Relaxed structures: amorphous Si41B34Na25 oxide

A learned potential made each cell by melting and quenching, and DFT then relaxed it at 0 K.

A cell of the glass, with its volume free (B14Na10O60Si17), relaxed in r2SCAN+rVV10:
101
Lattice="10.8427 0 0 0 10.8427 0 0 0 10.8427" pbc="T T T"
O 4.234 5.957 0.52
O 9.886 7.029 0.452
O 8.514 0.025 0.727
Si 5.798 5.705 0.978
Na 10.793 2.929 1.27
O 0.337 5.146 1.282
B 10.152 5.969 1.318
O 4.474 10.485 1.381
O 5.987 4.222 1.563
Na 2.178 6.21 1.808
O 10.73 0.405 1.98
O 2.245 0.815 2.135
O 5.998 6.88 2.052
Si 9.098 0.379 2.173
O 4.537 2.145 2.319
O 9.147 5.89 2.319
Si 3.809 0.697 2.445
O 8.727 1.953 2.462
O 2.463 8.214 2.659
Si 5.48 3.344 2.831
Na 4.555 8.721 2.76
B 1.01 0.573 2.913
B 8.143 2.805 3.323
O 8.678 10.381 3.481
O 6.791 2.769 3.577
Si 6.506 7.081 3.58
O 7.091 8.544 3.579
O 0.726 1.798 3.751
O 4.644 4.39 3.766
Si 8.837 5.339 3.78
O 0.03 7.97 3.756
Si 1.505 8.728 3.796
O 1.155 10.325 3.842
O 8.958 3.742 3.915
O 4.244 10.795 3.861
O 7.292 5.767 4.038
B 7.881 9.502 4.354
O 5.137 6.954 4.511
O 3.22 2.012 4.85
Si 1.604 2.185 5.035
Si 4.752 5.417 5.02
O 9.602 6.074 5.013
Si 9.993 7.673 5.07
O 6.938 10.273 5.157
Na 10.194 0.117 5.322
Si 4.096 0.712 5.314
O 2.037 8.386 5.321
O 8.796 8.754 5.263
O 1.339 3.767 5.365
O 3.233 5.661 5.599
B 6.827 0.604 5.801
O 5.545 1.142 5.932
O 5.676 4.96 6.191
O 7.956 1.194 6.388
O 1.228 1.341 6.378
Si 2.305 4.59 6.358
Na 3.976 8.146 6.355
O 3.243 10.704 6.396
O 7.59 3.552 6.518
O 10.813 7.78 6.461
B 1.243 8.541 6.528
O 0.923 9.912 6.844
B 1.871 0.126 6.967
B 8.219 2.443 6.962
B 6.568 4.355 7.149
O 3.219 3.511 7.151
Na 9.463 5.071 7.327
O 1.329 5.27 7.465
O 1.981 7.885 7.664
O 9.307 2.59 7.833
O 7.257 5.459 7.901
Na 9.43 9.04 7.988
O 5.802 3.558 8.098
Na 1.063 2.569 8.313
O 2.129 0.391 8.449
Si 4.281 3.254 8.366
Si 1.295 6.61 8.403
O 4.083 1.744 8.845
O 4.897 6.453 8.812
B 3.385 0.598 8.948
O 7.236 7.832 8.876
Si 6.549 6.363 9.007
O 10.658 6.554 9.059
B 9.363 2.057 9.191
O 7.815 9.995 9.485
O 8.203 1.473 9.568
O 3.668 4.189 9.558
O 2.352 6.479 9.672
B 7 8.947 9.662
Na 2.149 9.101 9.656
O 3.958 10.438 9.708
Si 3.789 5.772 9.813
O 10.485 2.159 9.9
O 10.826 8.751 9.903
B 10.454 7.504 10.153
B 7.727 0.399 10.364
O 6.747 5.833 10.53
O 5.891 8.953 10.507
Na 10.661 10.825 10.585
O 6.333 0.688 10.695
Si 5.211 10.424 10.787

A cell of the glass, with its volume free (B14Na10O60Si17), relaxed in r2SCAN+rVV10:
101
Lattice="11.0537 0 0 0 11.0537 0 0 0 11.0537" pbc="T T T"
Si 7.915 10.904 0.048
Si 10.705 10.747 0.165
O 0.911 0.726 0.297
O 3.184 8.566 0.324
O 8.054 9.314 0.348
Si 6.225 6.037 0.524
O 4.744 6.759 0.507
O 5.713 1.86 0.62
B 4.318 8.112 0.737
O 0.446 7.604 0.757
B 9.944 4.249 0.987
O 9.754 5.672 1.19
O 8.623 3.604 1.298
B 1.352 3.863 1.266
O 7.241 7.002 1.342
O 5.291 8.913 1.392
O 7.576 0.627 1.469
O 6.112 4.718 1.54
B 6.676 1.644 1.56
O 2.183 2.683 1.617
Si 1.652 1.179 1.685
O 0.01 3.708 1.708
Si 7.959 8.373 1.676
O 10.175 10.561 1.728
Si 10.507 6.912 1.809
Na 4.258 3.442 1.923
O 2.087 5.028 1.874
O 2.938 0.262 2.052
Si 7.387 3.973 2.245
O 9.391 7.997 2.354
B 5.825 9.501 2.46
O 6.73 2.498 2.661
B 10.404 0.372 2.759
O 7.145 9.247 2.81
O 0.579 0.943 2.912
O 0.278 6.539 3.191
O 5.222 10.541 3.151
Si 1.681 5.697 3.282
Si 3.615 10.756 3.395
O 7.776 4.856 3.532
O 9.412 0.662 3.689
O 2.847 6.731 3.673
O 2.951 9.369 3.876
Na 7.159 0.287 4.135
O 5.096 7.928 4.277
O 1.602 4.556 4.446
O 3.561 0.846 4.549
Si 3.467 7.953 4.511
O 10.537 2.92 4.553
Na 9.852 8.131 4.737
Si 7.4 5.491 4.948
Si 9.675 1.63 4.987
O 7.527 7.121 4.991
Si 0.722 3.575 5.347
O 5.918 5.122 5.468
Si 6.21 7.972 5.476
O 8.275 2.234 5.59
O 4.779 2.923 5.617
O 6.675 9.531 5.725
Si 4.34 1.409 5.864
O 1.53 2.358 6.026
O 8.476 4.891 5.991
O 5.707 0.563 6.104
O 3.148 7.824 6.081
O 10.921 9.463 6.127
O 10.261 0.739 6.162
B 5.627 10.249 6.311
B 0.079 10.72 6.371
Si 5.338 4.091 6.622
O 0.122 4.457 6.578
B 1.979 1.256 6.701
Si 8.213 3.451 6.687
O 5.506 7.489 6.831
O 4.534 9.71 6.864
O 1.308 0.112 6.97
O 3.301 1.323 7.116
B 4.203 8.241 7.157
O 6.738 3.484 7.359
B 10.695 3.879 7.73
O 4.289 4.593 7.684
Na 1.471 8.816 7.705
O 9.404 3.369 7.821
Na 2.408 6.119 7.793
O 3.695 8.005 8.39
O 0.556 3.805 8.733
Na 5.287 6.44 8.778
Na 3.335 2.849 9.06
O 0.917 7.39 9.457
Na 3.704 9.933 9.622
O 4.408 1.05 9.849
Na 8.021 3.863 9.87
O 6.67 0.25 10.149
B 0.342 3.95 10.103
O 6.695 5.569 10.161
O 0.089 9.458 10.384
O 9.361 0.337 10.518
B 5.527 1.031 10.496
B 0.499 8.1 10.476
O 10.142 3.997 10.578
O 1.484 4.06 10.84
Na 2.403 6.446 11.039

A cell of the glass, with its volume free (B14Na10O58Si16), relaxed in r2SCAN+rVV10:
98
Lattice="10.8702 0 0 0 10.8702 0 0 0 10.8702" pbc="T T T"
O 0.639 8.993 0.008
O 5.322 0.711 0.287
Si 0.069 7.507 0.324
O 3.2 9.504 0.3
O 1.307 6.494 0.598
O 0.394 2 0.848
Si 4.678 2.068 0.766
O 2.534 4.536 0.872
O 7.52 7.568 0.965
B 1.34 5.223 1.056
Na 9.225 0.699 1.421
O 3.279 1.801 1.558
O 0.268 4.596 1.616
O 4.485 7.545 1.627
O 10.033 7.608 1.619
Si 3.54 8.88 1.747
O 5.728 2.759 1.803
Si 0.117 3.029 2.123
Si 8.584 8.179 2.076
O 8.439 9.73 2.226
O 5.227 5.173 2.556
O 2.174 8.483 2.553
O 9.606 2.621 2.715
O 4.338 9.919 2.706
Si 4.824 6.685 2.965
Si 2.833 2.097 3.104
Si 5.387 3.667 3.114
O 1.406 2.848 3.165
O 8.408 7.335 3.501
O 3.942 3.149 3.723
O 6.085 7.3 3.788
Na 6.87 9.934 3.8
O 3.503 6.71 3.897
O 2.824 0.761 3.979
B 7.325 6.704 4.032
Si 2.314 7.892 4.104
O 6.524 3.489 4.238
Si 3.891 10.384 4.244
Na 8.659 2.617 4.641
Na 2.236 5.015 4.695
O 7.502 5.623 4.822
O 1.092 7.184 4.77
O 3.027 9.148 4.908
O 5.194 10.771 5.025
B 6.681 4.529 5.318
Na 9.967 8.061 5.347
O 8.445 9.762 5.488
O 5.33 4.9 5.688
Na 4.843 1.951 5.881
O 9.101 1.028 6.383
O 7.447 3.926 6.412
B 8.272 10.709 6.379
O 2.072 2.884 6.726
O 10.551 3.083 6.667
O 3.422 5.669 6.71
Na 7.098 8.435 6.726
B 4.773 5.392 6.81
B 2.15 1.429 6.936
B 0.943 3.604 6.869
O 3.291 0.863 6.984
O 0.889 0.803 7.079
Si 10.356 1.537 7.245
O 0.973 4.938 7.184
Na 9.328 5.022 7.161
Na 4.231 9.801 7.311
O 7.299 10.66 7.349
B 7.261 3.064 7.446
O 8.884 7.112 7.41
O 6.409 2.022 7.498
O 5.25 7.876 7.749
Si 2.246 5.77 7.811
O 5.456 5.507 8.014
O 1.677 7.234 7.993
O 10.75 8.813 8.163
B 6.722 0.739 8.265
B 1.206 8.484 8.257
O 8.182 3.269 8.516
B 5.63 6.862 8.465
Si 9.484 7.845 8.666
O 9.944 1.685 8.829
O 2.128 9.377 8.759
O 5.566 0.154 8.88
B 8.608 2.005 8.995
O 2.806 5.068 9.163
O 7.697 1.108 9.38
O 8.315 8.668 9.491
O 6.304 6.886 9.705
O 1.745 2.821 9.911
O 10.18 6.932 9.864
Na 6.349 4.592 9.977
B 5.667 10.665 10.186
O 1.574 0.529 10.31
Si 2.875 3.914 10.281
Si 1.882 9.84 10.296
Si 7.049 8.176 10.407
O 4.349 3.193 10.454
O 6.073 9.442 10.629
B 1.231 1.781 10.663

A cell of the glass, with its volume free (B13Na11O59Si17), relaxed in r2SCAN+rVV10:
100
Lattice="11.1454 0 0 0 11.1454 0 0 0 11.1454" pbc="T T T"
B 1.751 4.772 0.234
Si 9.21 5.368 0.276
Si 2.749 2.387 0.712
O 7.055 10.736 0.711
B 4.088 7.726 0.873
O 1.192 7.979 1.12
B 6.88 0.813 1.157
O 8.33 4.465 1.245
O 10.294 6.212 1.172
Si 10.747 7.77 1.151
B 2.071 9.006 1.342
O 1.668 10.305 1.268
O 7.902 1.726 1.385
O 5.132 7.103 1.392
Na 9.052 10.263 1.427
O 5.556 1.225 1.501
O 4.036 3.035 1.47
O 1.923 5.021 1.508
O 3.389 8.715 1.612
B 5.314 2.566 1.701
O 1.722 1.784 1.79
O 6.239 3.447 2.114
Si 7.986 3.166 2.236
Na 5.363 10.073 2.24
Si 1.364 0.297 2.368
O 10.859 0.333 2.425
Na 3.979 5.329 2.475
O 10.12 8.469 2.481
O 9.682 2.789 2.659
Na 6.456 7.345 3.182
Na 0.583 4.287 3.269
Si 10.035 1.384 3.368
O 7.238 9.484 3.44
O 2.273 0.133 3.692
O 8.697 0.604 3.859
O 7.763 3.514 3.906
O 0.996 9.346 3.877
Si 10.716 8.687 3.99
Si 8.148 10.292 4.438
O 5.044 5.876 4.478
O 11.101 1.682 4.564
O 9.764 5.17 4.563
O 10.887 7.213 4.668
Na 5.569 3.604 4.832
O 9.581 9.512 4.802
Si 2.074 10.172 4.994
Si 8.643 4.102 5.111
B 9.86 6.441 5.066
O 3.489 2.502 5.462
O 1.505 4.126 5.482
O 5.732 1.111 5.596
B 5.209 6.586 5.569
O 2.534 8.679 5.58
O 3.441 10.889 5.724
O 8.868 6.961 5.872
O 6.535 7.111 5.894
O 7.524 10.578 5.917
Si 0.338 1.118 6.042
Si 4.166 1.122 6.037
O 7.55 4.973 5.982
B 7.634 6.339 5.951
O 0.846 10.731 6.003
O 9.466 3.133 6.087
B 2.368 3.084 6.166
B 6.83 0.612 6.455
O 4.332 7.018 6.527
B 9.042 1.919 6.589
O 7.73 1.724 6.689
O 1.475 2.022 6.724
O 1.771 6.516 6.838
Si 2.886 7.694 6.775
O 10.054 1.012 6.888
Si 1.58 4.934 6.921
Na 9.7 9.758 7.143
O 2.812 3.946 7.346
Na 6.565 8.918 7.285
O 4.194 1.262 7.709
O 6.331 0.162 7.783
O 0.336 4.704 7.974
O 2.909 8.381 8.242
B 5.228 0.663 8.385
Na 2.356 2.363 8.837
O 8.49 8.692 8.828
O 10.456 6.867 9.067
O 5.45 8.64 9.154
Si 11.136 5.418 9.387
Si 3.91 8.661 9.493
O 5.118 0.513 9.745
Si 9.261 7.722 9.789
Na 6.994 10.167 9.771
O 3.37 10.099 10.133
B 3.876 0.194 10.273
O 10.015 4.562 10.252
O 1.26 5.607 10.361
Na 6.056 6.82 10.442
O 8.345 6.54 10.603
O 3.668 7.558 10.692
O 3.132 1.195 10.821
O 2.083 3.47 10.852
O 9.976 8.523 11.065

A cell of the glass, with its volume free (B14Na10O60Si17), relaxed in r2SCAN+rVV10:
101
Lattice="10.9643 0 0 0 10.9643 0 0 0 10.9643" pbc="T T T"
Si 0.962 5.876 0.109
Si 3.823 4.726 0.151
O 2.528 5.64 0.487
O 9.955 8.459 0.513
O 2.563 2.363 0.749
O 4.709 7.916 0.91
B 5.837 10.753 0.854
O 5.025 0.9 1.101
Si 6.304 8.212 1.229
O 7.646 2.654 1.309
B 10.938 8.082 1.26
O 0.406 6.706 1.39
Na 6.916 4.826 1.527
O 4.527 4.236 1.562
O 6.353 9.801 1.639
O 2.401 0.181 1.674
B 2.757 1.51 1.773
O 0.898 8.954 1.946
O 6.911 7.155 2.29
B 8.412 2.393 2.398
Na 2.586 7.282 2.525
O 9.006 1.185 2.643
Si 1.497 10.257 2.693
O 2.36 4.626 2.849
O 3.244 2.106 2.932
Si 3.718 3.701 2.915
O 0.445 0.374 3.269
O 8.561 3.467 3.269
O 8.056 8.868 3.841
Si 9.969 0.748 3.904
O 10.944 4.317 3.94
Si 7.101 7.601 3.881
O 2.468 9.674 3.857
Si 1.464 4.849 4.17
O 4.484 3.949 4.281
O 5.55 7.985 4.254
O 1.439 6.468 4.409
Si 9.629 3.568 4.508
O 7.638 6.381 4.789
O 9.537 10.463 4.781
O 10.072 2.055 4.883
B 8.252 9.818 4.907
O 7.191 10.853 4.877
Na 3.303 1.639 5.244
O 2.252 4.106 5.381
O 4.387 6.043 5.527
O 10.082 6.82 5.547
Si 2.341 9.548 5.504
Si 4.806 7.57 5.649
O 9.015 4.397 5.738
Si 0.672 7.126 5.715
O 0.93 8.714 5.734
B 6.334 0.232 5.843
O 5.544 1.361 5.753
Si 3.848 4.532 5.884
O 3.553 8.539 5.908
Si 8.725 6.03 5.994
O 8.289 9.103 6.221
O 2.276 10.916 6.269
B 5.744 2.415 6.667
O 4.737 3.388 6.655
O 5.943 7.783 6.781
O 1.327 6.476 7.023
Na 10.468 10.165 6.973
O 6.179 10.407 6.996
Si 6.975 8.968 7.116
O 3.184 5.035 7.435
B 1.866 5.306 7.528
O 8.347 6.216 7.509
O 6.715 2.456 7.56
Na 8.298 3.998 8.088
O 0.961 4.477 8.14
Na 2.249 0.044 8.495
O 9.653 0.496 8.652
Na 7.192 0.55 8.729
Na 5.473 4.159 8.728
O 7.492 8.845 8.673
O 10.103 2.851 8.963
O 0.947 9.14 9.014
B 9.442 1.646 9.252
Si 0.575 3.482 9.33
Na 9.425 7.382 9.322
O 5.322 8.152 9.307
O 1.642 2.269 9.525
B 1.501 8.064 9.519
B 6.634 8.33 9.597
O 0.8 6.858 9.782
O 3.745 1.177 9.922
O 2.855 7.999 9.95
O 3.636 3.562 10.034
O 8.46 1.741 10.259
B 2.863 2.342 10.306
O 7.269 3.873 10.281
O 4.724 5.854 10.33
Si 4.289 7.446 10.337
Na 10.426 10.272 10.38
O 5.738 10.73 10.388
B 4.728 0.731 10.683
O 0.355 4.424 10.679
O 7.142 7.979 10.82
B 7.795 2.82 10.866

A cell of the glass, with its volume free (B14Na10O58Si16), relaxed in r2SCAN+rVV10:
98
Lattice="10.8771 0 0 0 10.8771 0 0 0 10.8771" pbc="T T T"
O 4.908 1.263 0.01
O 2.562 5.862 0.302
Si 0.957 6.274 0.277
O 4.584 3.535 0.518
O 9.536 8.703 0.832
B 4.443 2.211 0.935
Na 7.599 2.587 0.905
O 2.11 10.552 0.945
O 9.735 1.71 1.218
Si 8.309 7.727 1.214
O 6.189 10.499 1.4
O 9.397 4.049 1.481
B 10.111 2.857 1.702
O 0.421 5.917 1.776
Na 2.934 4.221 2.005
O 7.072 8.388 2.009
O 3.873 1.975 2.105
O 8.717 6.483 2.193
Na 3.875 10.643 2.159
Na 0.607 0.645 2.255
Si 9.853 5.381 2.308
O 0.386 2.98 2.54
B 6.76 9.722 2.485
Na 5.159 7.364 2.671
B 5.814 4.311 2.932
O 4.938 5.215 2.948
O 6.639 3.36 3.013
O 7.896 10.388 3.124
O 5.596 9.57 3.48
B 8.994 9.884 3.711
O 10.074 4.882 3.854
Si 0.369 3.756 3.985
O 9.159 8.555 4.033
O 10.051 10.747 4.036
Na 4.549 2.17 4.146
O 1.862 4.443 4.114
O 1.271 0.705 4.655
B 0.296 10.664 4.837
Na 7.555 2.989 5.074
B 9.668 7.956 5.147
Si 5.321 9.655 5.071
O 0.181 2.772 5.236
O 0.093 7.458 5.222
B 2.471 3.967 5.272
O 3.933 8.794 5.253
O 2.582 2.608 5.425
O 5.047 0.295 5.569
B 1.299 1.861 5.588
B 0.923 8.361 5.806
O 0.447 9.685 5.817
O 6.495 8.895 5.889
O 5.407 2.834 6.154
O 2.797 4.866 6.238
O 8.918 7.89 6.279
O 2.065 8.055 6.467
B 3.365 8.489 6.471
Si 5.072 1.44 6.809
O 1.162 1.41 6.97
O 8.4 3.353 7.008
Si 7.632 8.594 6.976
O 0.498 5.144 7.57
O 4.144 8.598 7.591
O 8.128 9.985 7.637
O 3.728 1.235 7.721
Si 2.089 4.825 7.696
O 6.284 0.953 7.763
B 9.065 2.739 7.929
Na 6.509 4.212 7.857
Na 10.517 10.222 7.905
Si 2.246 1.766 8.133
O 8.961 1.341 8.231
O 7.243 7.604 8.192
Si 7.627 0.451 8.418
O 2.317 3.379 8.405
O 2.756 5.998 8.569
O 8.961 5.741 8.685
O 9.971 3.307 8.848
Si 10.323 4.885 8.787
Si 4.005 8.929 9.185
Si 8.423 7.16 9.252
O 9.643 8.221 9.321
O 2.551 9.578 9.312
O 1.664 1.076 9.501
O 5.211 9.842 9.736
O 4.901 5.157 9.777
Si 3.616 6.097 9.929
O 7.365 0.303 10.02
O 6.576 3.48 10.001
Na 10.264 1.407 10.07
O 4.144 7.606 10.097
O 0.216 5.225 10.17
O 0.075 10.021 10.155
Si 1.657 10.485 10.329
B 5.437 3.99 10.374
B 10.419 8.679 10.514
Si 5.918 0.019 10.746
O 7.751 7.027 10.718
O 0.698 7.787 10.752
